Relaxed point defects in ZrCu5 (F-43m)

Each is one defect in a periodic cell, named by the atoms that it adds and removes. Nearby atoms may have rearranged, and its site needn't be the most stable one. Unless it was free, the lattice is the bulk crystal's, which may come from another functional.

One Zr vacancy (Cu40Zr7), relaxed in r2SCAN:
47
Lattice="6.8243 0 -6.8243 -6.8243 -6.8243 0 0 6.8243 -6.8243" pbc="T T T"
Zr 3.412 3.412 -13.645
Cu 1.745 1.745 -11.904
Cu 5.08 5.08 -11.904
Cu 0.84 -0.84 -11.109
Cu -0.84 0.84 -11.109
Cu 4.262 2.562 -11.087
Cu 2.562 4.262 -11.087
Zr 3.412 0.003 -10.237
Zr 0.003 3.412 -10.237
Zr 6.821 3.412 -10.237
Zr 3.412 6.821 -10.237
Cu -0.846 -0.846 -9.399
Cu 0.846 0.846 -9.399
Cu 2.562 2.562 -9.386
Cu 4.262 4.262 -9.386
Cu 5.08 1.745 -8.569
Cu 1.745 5.08 -8.569
Cu 1.704 -1.704 -8.528
Cu -1.704 1.704 -8.528
Cu 0.84 -4.285 -7.664
Cu -0.846 -2.575 -7.671
Cu -2.575 -0.846 -7.671
Cu 4.285 -0.84 -7.664
Cu -4.285 0.84 -7.664
Cu 2.575 0.846 -7.671
Cu 0.846 2.575 -7.671
Cu -0.84 4.285 -7.664
Zr 0 0 -6.824
Zr 3.412 3.412 -6.828
Cu -0.84 -4.285 -5.985
Cu 0.846 -2.575 -5.978
Cu -4.285 -0.84 -5.985
Cu 2.575 -0.846 -5.978
Cu -2.575 0.846 -5.978
Cu 4.285 0.84 -5.985
Cu -0.846 2.575 -5.978
Cu 0.84 4.285 -5.985
Cu -1.704 -1.704 -5.121
Cu 1.704 1.704 -5.121
Cu -2.562 -4.262 -4.262
Cu -4.262 -2.562 -4.262
Cu 0.846 -0.846 -4.249
Cu -0.846 0.846 -4.249
Cu -4.262 -4.262 -2.562
Cu -2.562 -2.562 -2.562
Cu -0.84 -0.84 -2.54
Cu 0.84 0.84 -2.54

One Cu vacancy (Cu39Zr8), relaxed in r2SCAN:
47
Lattice="6.8243 0 -6.8243 -6.8243 -6.8243 0 0 6.8243 -6.8243" pbc="T T T"
Zr 3.414 3.414 -13.619
Cu 5.129 5.129 -11.979
Cu 1.706 1.706 -11.943
Cu 0.841 -0.851 -11.08
Cu -0.851 0.841 -11.08
Cu 4.299 2.63 -11.018
Cu 2.63 4.299 -11.018
Zr 3.414 0.029 -10.235
Zr 0.029 3.414 -10.235
Zr 6.818 3.413 -10.235
Zr 3.413 6.818 -10.235
Cu -0.893 -0.893 -9.419
Cu 0.849 0.849 -9.393
Cu 2.63 2.63 -9.35
Cu 1.712 -1.71 -8.535
Cu -1.71 1.712 -8.535
Cu 5.129 1.669 -8.52
Cu 1.669 5.129 -8.52
Cu 0.841 -4.256 -7.675
Cu -0.893 -2.594 -7.718
Cu -2.594 -0.893 -7.718
Cu 4.257 -0.848 -7.673
Cu -4.256 0.841 -7.675
Cu 2.564 0.85 -7.676
Cu 0.85 2.564 -7.676
Cu -0.848 4.257 -7.673
Zr -0.019 -0.019 -6.844
Zr 3.413 3.413 -6.83
Cu -0.851 -4.256 -5.983
Cu 0.849 -2.569 -5.975
Cu -4.256 -0.851 -5.983
Cu 2.564 -0.851 -5.974
Cu -2.569 0.849 -5.975
Cu 4.253 0.85 -5.975
Cu -0.851 2.564 -5.974
Cu 0.85 4.253 -5.975
Cu -1.71 -1.71 -5.112
Cu 1.703 1.703 -5.121
Cu -2.56 -4.258 -4.258
Cu -4.258 -2.56 -4.258
Cu 0.85 -0.851 -4.26
Cu -0.851 0.85 -4.26
Cu -4.258 -4.258 -2.56
Cu -2.564 -2.564 -2.564
Cu -0.848 -0.848 -2.567
Cu 0.85 0.85 -2.572
Zr -6.824 -6.824 0.001
